Relaxed structures from a DFT study of these cases:
- MoO2Cl2 adsorbed on a full inhibitor layer of butanethiol (bound by BuSH → C4H9S* + H*; 0.8 per nm²) on bare amorphous HfO2
- the reaction MoO2Cl2 → MoO2Cl* + Cl* at a full inhibitor layer of butanethiol (bound by BuSH → C4H9S* + H*; 0.8 per nm²) on bare amorphous HfO2
- the reaction [C4H9S]* + MoO2Cl2 → Cl* + [C4H9S]MoO2Cl at a full inhibitor layer of butanethiol (bound by BuSH → C4H9S* + H*; 0.8 per nm²) on bare amorphous HfO2

They can include metastable forms and reference structures, such as a clean host or a free molecule. Learned potentials proposed many of the starting structures, and made any amorphous part.

A slab (C4Cl2H16Hf28MoO61S), relaxed in r2SCAN+rVV10 with the first 49 atoms held:
113
Lattice="11.0452 0 0 -0.3012 10.8186 0 0 0 30" pbc="T T F"
H 3.936 6.808 6
O 4.147 7.473 6.655
H 0.503 1.544 7.021
H 2.618 3.776 7.005
O 1.034 0.885 7.479
O 1.971 3.436 7.627
H 6.892 8.544 7.691
O 1.544 9.102 7.87
O 9.528 8.735 8.066
Hf 3.057 7.979 8.209
H 4.377 10.627 8.22
O 2.018 6.307 8.3
O 4.565 9.685 8.312
O 6.901 8.257 8.61
Hf -0.088 9.996 8.559
O 10.165 4.413 8.75
Hf 2.333 1.742 8.914
O 4.261 1.958 8.916
Hf 1.026 4.792 8.981
H 6.879 6.044 8.958
O 9.872 0.572 9.287
O 6.962 5.309 9.578
O 7.571 2.533 9.751
Hf 8.725 8.243 9.782
O 1.72 0.124 9.932
Hf 5.617 9.168 10.042
O 1.548 3.061 10.13
Hf 8.717 4.309 10.109
O 3.958 7.954 10.117
Hf 5.618 2.347 10.356
O 9.403 6.454 10.389
O 10.53 9.066 10.431
O 5.564 0.263 10.567
Hf 8.797 1.012 10.78
O 7.66 9.826 10.836
O 0.983 5.385 10.872
O 5.046 4.194 10.951
O 6.887 7.56 10.973
O 9.74 2.813 11.216
Hf 6.206 5.764 11.69
O 1.466 8.172 11.661
Hf 0.733 10.249 11.7
Hf -0.152 6.857 11.828
Hf 0.517 3.438 11.92
O 7.726 4.499 11.956
O 4.279 2.079 12.061
O 6.846 1.814 12.203
Hf 3.387 7.977 12.179
O 5.192 9.052 12.168
O 9.933 0.175 12.279
O 4.162 6.123 12.335
O 0.978 1.49 12.352
O 10.317 5.043 12.599
O 2.827 10.215 12.564
Hf 5.137 0.284 12.654
Hf 7.39 8.703 12.735
Hf 3.965 3.95 12.75
O 9.401 8.08 12.803
O 2.023 4.098 13.173
O 6.767 6.876 13.421
Hf 7.465 3.111 13.632
O 6.688 10.436 13.557
O 5.748 4.406 13.666
O 0.465 9.913 13.692
O 0.465 6.885 13.915
Hf 10.741 1.037 13.993
O -0.084 3.115 14.223
O 3.062 8.156 14.236
O 8.742 1.654 14.378
O 4.5 0.262 14.582
Hf 10.426 5.173 14.58
O 3.769 2.974 14.684
O 8.416 4.711 14.658
Hf 10.289 8.546 14.771
Hf 2.279 10.097 14.76
O 7.958 8.656 14.908
O 1.538 1.174 15.031
Hf 1.852 3.193 15.131
Hf 7.628 6.532 15.194
Hf 7.715 10.733 15.224
O 6.316 2.489 15.268
O 3.612 5.504 15.435
O 9.716 10.45 15.408
Hf 2.125 6.839 15.515
Hf 5.135 4.301 15.712
O 1.005 5.028 15.744
O 9.603 6.778 15.657
O 1.008 8.683 15.793
Hf 5.118 1.098 16.304
O 6.382 5.686 16.378
O 6.715 0.073 16.652
O 3.068 10.714 16.693
O 2.003 2.978 17.242
O 4.597 2.97 17.245
H 5.547 8.032 17.274
H 2.899 10.108 17.437
H 8.04 8.216 17.607
S 2.66 7.646 17.798
H 4.41 5.987 18.088
C 5.357 7.909 18.348
Mo 3.164 2.652 18.529
C 4.185 6.96 18.528
C 7.837 8.271 18.685
H 5.083 8.903 18.719
H 6.803 6.383 18.797
H 7.675 9.326 18.917
Cl 4.909 0.987 19.059
C 6.622 7.431 19.052
H 8.739 7.938 19.198
O 3.267 4.002 19.499
H 3.979 6.793 19.587
Cl 1.849 1.255 19.756
H 6.467 7.466 20.136

A slab (C4Cl2H16Hf28MoO61S), relaxed in r2SCAN+rVV10 with the first 49 atoms held:
113
Lattice="11.0452 0 0 -0.3012 10.8186 0 0 0 30" pbc="T T F"
H 3.936 6.808 6
O 4.147 7.473 6.655
H 0.503 1.544 7.021
H 2.618 3.776 7.005
O 1.034 0.885 7.479
O 1.971 3.436 7.627
H 6.892 8.544 7.691
O 1.544 9.102 7.87
O 9.528 8.735 8.066
Hf 3.057 7.979 8.209
H 4.377 10.627 8.22
O 2.018 6.307 8.3
O 4.565 9.685 8.312
O 6.901 8.257 8.61
Hf -0.088 9.996 8.559
O 10.165 4.413 8.75
Hf 2.333 1.742 8.914
O 4.261 1.958 8.916
Hf 1.026 4.792 8.981
H 6.879 6.044 8.958
O 9.872 0.572 9.287
O 6.962 5.309 9.578
O 7.571 2.533 9.751
Hf 8.725 8.243 9.782
O 1.72 0.124 9.932
Hf 5.617 9.168 10.042
O 1.548 3.061 10.13
Hf 8.717 4.309 10.109
O 3.958 7.954 10.117
Hf 5.618 2.347 10.356
O 9.403 6.454 10.389
O 10.53 9.066 10.431
O 5.564 0.263 10.567
Hf 8.797 1.012 10.78
O 7.66 9.826 10.836
O 0.983 5.385 10.872
O 5.046 4.194 10.951
O 6.887 7.56 10.973
O 9.74 2.813 11.216
Hf 6.206 5.764 11.69
O 1.466 8.172 11.661
Hf 0.733 10.249 11.7
Hf -0.152 6.857 11.828
Hf 0.517 3.438 11.92
O 7.726 4.499 11.956
O 4.279 2.079 12.061
O 6.846 1.814 12.203
Hf 3.387 7.977 12.179
O 5.192 9.052 12.168
O 9.933 0.174 12.279
O 0.977 1.489 12.348
O 4.165 6.123 12.335
O 10.318 5.045 12.6
O 2.827 10.217 12.565
Hf 5.135 0.284 12.654
Hf 7.391 8.703 12.733
Hf 3.97 3.95 12.758
O 9.401 8.079 12.806
O 2.026 4.096 13.169
O 6.765 6.877 13.415
Hf 7.462 3.111 13.634
O 6.692 10.435 13.553
O 5.751 4.405 13.68
O 0.466 9.91 13.691
O 0.462 6.885 13.917
Hf 10.743 1.037 13.991
O -0.08 3.115 14.218
O 3.063 8.157 14.233
O 8.742 1.656 14.377
O 4.508 0.247 14.588
Hf 10.427 5.171 14.582
O 3.775 2.964 14.679
O 8.419 4.703 14.659
Hf 10.29 8.542 14.772
Hf 2.277 10.098 14.762
O 7.959 8.65 14.916
O 1.54 1.173 15.02
Hf 1.857 3.193 15.127
Hf 7.625 6.521 15.183
Hf 7.72 10.73 15.218
O 6.318 2.493 15.284
O 3.601 5.482 15.41
O 9.72 10.449 15.404
Hf 2.125 6.835 15.505
Hf 5.125 4.295 15.734
O 1.004 5.024 15.745
O 9.599 6.775 15.66
O 1.014 8.684 15.794
Hf 5.131 1.093 16.304
O 6.37 5.704 16.375
O 6.726 0.061 16.648
O 3.047 10.754 16.703
O 1.975 2.95 17.237
O 4.563 2.946 17.252
H 2.903 10.148 17.45
S 2.711 7.617 17.772
H 5.051 7.093 17.939
H 4.062 5.658 18.196
C 4.158 6.721 18.439
Mo 3.119 2.519 18.51
Cl 4.932 0.932 19.049
Cl 1.806 1.002 19.587
O 3.177 3.789 19.586
C 4.28 6.893 19.942
H 6.415 6.637 19.968
H 5.514 5.156 20.238
H 4.296 7.962 20.182
H 3.396 6.473 20.431
C 5.539 6.224 20.482
C 5.69 6.404 21.986
H 5.754 7.463 22.247
H 6.589 5.913 22.361
H 4.833 5.983 22.516

A slab (C4Cl2H16Hf28MoO61S), relaxed in r2SCAN+rVV10 with the first 49 atoms held:
113
Lattice="11.0452 0 0 -0.3012 10.8186 0 0 0 30" pbc="T T F"
H 3.936 6.808 6
O 4.147 7.473 6.655
H 0.503 1.544 7.021
H 2.618 3.776 7.005
O 1.034 0.885 7.479
O 1.971 3.436 7.627
H 6.892 8.544 7.691
O 1.544 9.102 7.87
O 9.528 8.735 8.066
Hf 3.057 7.979 8.209
H 4.377 10.627 8.22
O 2.018 6.307 8.3
O 4.565 9.685 8.312
O 6.901 8.257 8.61
Hf -0.088 9.996 8.559
O 10.165 4.413 8.75
Hf 2.333 1.742 8.914
O 4.261 1.958 8.916
Hf 1.026 4.792 8.981
H 6.879 6.044 8.958
O 9.872 0.572 9.287
O 6.962 5.309 9.578
O 7.571 2.533 9.751
Hf 8.725 8.243 9.782
O 1.72 0.124 9.932
Hf 5.617 9.168 10.042
O 1.548 3.061 10.13
Hf 8.717 4.309 10.109
O 3.958 7.954 10.117
Hf 5.618 2.347 10.356
O 9.403 6.454 10.389
O 10.53 9.066 10.431
O 5.564 0.263 10.567
Hf 8.797 1.012 10.78
O 7.66 9.826 10.836
O 0.983 5.385 10.872
O 5.046 4.194 10.951
O 6.887 7.56 10.973
O 9.74 2.813 11.216
Hf 6.206 5.764 11.69
O 1.466 8.172 11.661
Hf 0.733 10.249 11.7
Hf -0.152 6.857 11.828
Hf 0.517 3.438 11.92
O 7.726 4.499 11.956
O 4.279 2.079 12.061
O 6.846 1.814 12.203
Hf 3.387 7.977 12.179
O 5.192 9.052 12.168
O 9.922 0.175 12.285
O 4.154 6.119 12.321
O 0.971 1.484 12.351
Hf 5.149 0.288 12.65
O 10.321 5.041 12.604
O 2.825 10.205 12.551
Hf 7.393 8.714 12.736
Hf 3.98 3.949 12.752
O 9.401 8.075 12.825
O 2.037 4.054 13.187
O 6.771 6.89 13.415
Hf 7.474 3.114 13.63
O 5.759 4.432 13.628
O 6.682 10.439 13.572
O 0.456 9.911 13.693
O 0.469 6.867 13.923
Hf 10.735 1.032 14
O -0.085 3.108 14.216
O 3.067 8.151 14.234
O 8.738 1.651 14.388
O 4.475 0.313 14.551
Hf 10.417 5.16 14.588
O 3.798 2.947 14.743
O 8.407 4.724 14.671
Hf 2.294 10.075 14.732
Hf 10.295 8.558 14.791
O 7.943 8.673 14.937
O 1.54 1.174 15.04
Hf 1.871 3.179 15.126
O 6.313 2.534 15.215
Hf 7.641 6.573 15.188
Hf 7.679 10.76 15.249
O 3.594 5.49 15.332
O 9.696 10.456 15.419
Hf 2.102 6.809 15.493
Hf 5.171 4.375 15.676
O 9.618 6.787 15.668
O 1.001 4.982 15.751
O 1.025 8.675 15.792
Hf 5.015 1.191 16.277
O 6.351 5.808 16.369
O 6.636 0.201 16.638
O 3.154 10.552 16.615
O 4.815 3.144 17.265
H 2.886 10.12 17.437
Cl 2.015 2.815 17.712
S 2.556 7.411 17.839
H 5.706 8.12 17.761
H 4.602 6.128 17.943
C 3.772 6.294 18.63
O 4.512 0.946 18.678
H 3.264 5.337 18.82
C 6.102 8.254 18.772
H 6.629 9.209 18.792
Mo 4.21 2.6 19.042
H 6.825 7.454 18.96
H 4.237 8.994 19.54
C 4.978 8.234 19.802
C 4.289 6.878 19.941
Cl 6.092 3.417 19.999
O 3.137 2.741 20.334
H 4.996 6.156 20.364
H 3.459 6.96 20.649
H 5.373 8.517 20.782

A slab (C4Cl2H16Hf28MoO61S), relaxed in r2SCAN+rVV10 with the first 49 atoms held:
113
Lattice="11.0452 0 0 -0.3012 10.8186 0 0 0 30" pbc="T T F"
H 3.936 6.808 6
O 4.147 7.473 6.655
H 0.503 1.544 7.021
H 2.618 3.776 7.005
O 1.034 0.885 7.479
O 1.971 3.436 7.627
H 6.892 8.544 7.691
O 1.544 9.102 7.87
O 9.528 8.735 8.066
Hf 3.057 7.979 8.209
H 4.377 10.627 8.22
O 2.018 6.307 8.3
O 4.565 9.685 8.312
O 6.901 8.257 8.61
Hf -0.088 9.996 8.559
O 10.165 4.413 8.75
Hf 2.333 1.742 8.914
O 4.261 1.958 8.916
Hf 1.026 4.792 8.981
H 6.879 6.044 8.958
O 9.872 0.572 9.287
O 6.962 5.309 9.578
O 7.571 2.533 9.751
Hf 8.725 8.243 9.782
O 1.72 0.124 9.932
Hf 5.617 9.168 10.042
O 1.548 3.061 10.13
Hf 8.717 4.309 10.109
O 3.958 7.954 10.117
Hf 5.618 2.347 10.356
O 9.403 6.454 10.389
O 10.53 9.066 10.431
O 5.564 0.263 10.567
Hf 8.797 1.012 10.78
O 7.66 9.826 10.836
O 0.983 5.385 10.872
O 5.046 4.194 10.951
O 6.887 7.56 10.973
O 9.74 2.813 11.216
Hf 6.206 5.764 11.69
O 1.466 8.172 11.661
Hf 0.733 10.249 11.7
Hf -0.152 6.857 11.828
Hf 0.517 3.438 11.92
O 7.726 4.499 11.956
O 4.279 2.079 12.061
O 6.846 1.814 12.203
Hf 3.387 7.977 12.179
O 5.192 9.052 12.168
O 9.871 0.17 12.311
O 0.921 1.458 12.335
O 4.134 6.103 12.274
O 10.33 5.016 12.606
O 2.821 10.174 12.553
Hf 5.151 0.301 12.677
Hf 3.96 4.037 12.656
Hf 7.384 8.722 12.742
O 9.388 8.048 12.817
O 2.089 3.804 13.238
O 6.736 6.874 13.396
O 5.668 4.337 13.646
O 6.653 10.441 13.59
Hf 7.453 3.061 13.661
O 0.43 9.874 13.681
O 0.465 6.815 13.905
Hf 10.732 1.018 14.024
O 3.088 8.066 14.209
O 10.933 3.091 14.286
O 8.722 1.636 14.428
O 4.403 0.363 14.55
Hf 10.364 5.125 14.599
O 8.337 4.709 14.679
Hf 2.283 10.052 14.697
Hf 10.276 8.526 14.788
O 7.901 8.656 14.909
O 1.564 1.125 15.017
O 6.229 2.453 15.146
O 3.454 5.152 15.116
Hf 7.569 6.565 15.181
Hf 1.857 3.196 15.289
Hf 7.648 10.746 15.284
Hf 2.116 6.742 15.443
O 9.678 10.416 15.424
O 9.566 6.764 15.646
Hf 5.167 4.211 15.711
O 3.731 2.694 15.799
O 0.94 5.005 15.784
O 1.017 8.571 15.756
O 6.159 5.849 16.243
Hf 4.878 1.031 16.424
O 3.276 10.159 16.533
O 6.619 0.134 16.675
O 1.386 2.759 17.327
H 3.027 9.543 17.256
H 5.415 8.003 17.372
H 7.883 8.234 17.588
S 2.606 7.372 17.797
Cl 5.779 3.215 17.938
H 4.452 5.807 18.129
O 3.679 1.237 18.236
C 5.264 7.785 18.435
C 4.149 6.76 18.564
Mo 2.189 2.033 18.73
H 6.779 6.291 18.734
C 7.74 8.221 18.678
H 4.948 8.728 18.897
H 7.554 9.256 18.973
C 6.575 7.316 19.057
H 8.68 7.897 19.125
O 1.165 0.892 19.414
H 3.911 6.569 19.613
H 6.476 7.284 20.147
Cl 2.64 3.624 20.258

A slab (C4Cl2H16Hf28MoO61S), relaxed in r2SCAN+rVV10 with the first 49 atoms held:
113
Lattice="11.0452 0 0 -0.3012 10.8186 0 0 0 30" pbc="T T F"
H 3.936 6.808 6
O 4.147 7.473 6.655
H 0.503 1.544 7.021
H 2.618 3.776 7.005
O 1.034 0.885 7.479
O 1.971 3.436 7.627
H 6.892 8.544 7.691
O 1.544 9.102 7.87
O 9.528 8.735 8.066
Hf 3.057 7.979 8.209
H 4.377 10.627 8.22
O 2.018 6.307 8.3
O 4.565 9.685 8.312
O 6.901 8.257 8.61
Hf -0.088 9.996 8.559
O 10.165 4.413 8.75
Hf 2.333 1.742 8.914
O 4.261 1.958 8.916
Hf 1.026 4.792 8.981
H 6.879 6.044 8.958
O 9.872 0.572 9.287
O 6.962 5.309 9.578
O 7.571 2.533 9.751
Hf 8.725 8.243 9.782
O 1.72 0.124 9.932
Hf 5.617 9.168 10.042
O 1.548 3.061 10.13
Hf 8.717 4.309 10.109
O 3.958 7.954 10.117
Hf 5.618 2.347 10.356
O 9.403 6.454 10.389
O 10.53 9.066 10.431
O 5.564 0.263 10.567
Hf 8.797 1.012 10.78
O 7.66 9.826 10.836
O 0.983 5.385 10.872
O 5.046 4.194 10.951
O 6.887 7.56 10.973
O 9.74 2.813 11.216
Hf 6.206 5.764 11.69
O 1.466 8.172 11.661
Hf 0.733 10.249 11.7
Hf -0.152 6.857 11.828
Hf 0.517 3.438 11.92
O 7.726 4.499 11.956
O 4.279 2.079 12.061
O 6.846 1.814 12.203
Hf 3.387 7.977 12.179
O 5.192 9.052 12.168
O 9.919 0.158 12.28
O 4.148 6.127 12.32
O 0.97 1.476 12.353
O 2.811 10.206 12.545
Hf 5.157 0.298 12.649
O 10.351 5.06 12.67
Hf 7.389 8.72 12.747
Hf 3.991 3.961 12.757
O 9.43 8.069 12.85
O 2.038 4.071 13.168
O 6.753 6.911 13.415
Hf 7.457 3.13 13.62
O 6.675 10.437 13.588
O 5.745 4.451 13.663
O 0.454 9.883 13.692
Hf 10.708 1.013 13.985
O 0.542 6.832 13.977
O -0.068 3.08 14.196
O 3.076 8.161 14.237
O 8.745 1.65 14.373
O 4.458 0.284 14.534
O 8.385 4.749 14.601
O 3.795 3.002 14.691
Hf 10.392 5.085 14.687
Hf 2.305 10.12 14.727
Hf 10.274 8.57 14.788
O 7.959 8.678 14.934
O 1.526 1.108 15.024
O 6.323 2.491 15.146
Hf 1.877 3.084 15.084
Hf 7.621 6.544 15.184
Hf 7.675 10.776 15.27
Hf 2.03 6.865 15.412
O 9.701 10.451 15.433
O 3.624 5.655 15.491
O 9.615 6.797 15.626
Hf 5.098 4.354 15.82
O 1.119 4.953 15.764
O 1.095 8.711 15.821
Hf 5.076 1.258 16.23
O 6.389 5.765 16.413
O 6.676 0.198 16.69
O 3.129 10.716 16.686
O 1.782 2.916 17.206
O 4.764 2.942 17.184
Cl 9.879 4.082 17.205
H 2.525 10.734 17.435
Cl 0.904 6.796 17.945
Mo 1.214 4.374 18.067
S 3.411 4.926 18.622
H 7.391 7.325 18.614
H 4.874 7.447 18.709
H 6.052 5.27 19.119
O 0.617 4.021 19.588
C 7.395 6.869 19.609
H 8.267 6.217 19.67
C 4.868 6.97 19.696
C 6.106 6.093 19.839
H 2.692 6.902 19.775
C 3.547 6.233 19.885
H 7.515 7.671 20.34
H 4.9 7.779 20.435
H 6.114 5.636 20.835
H 3.485 5.745 20.861
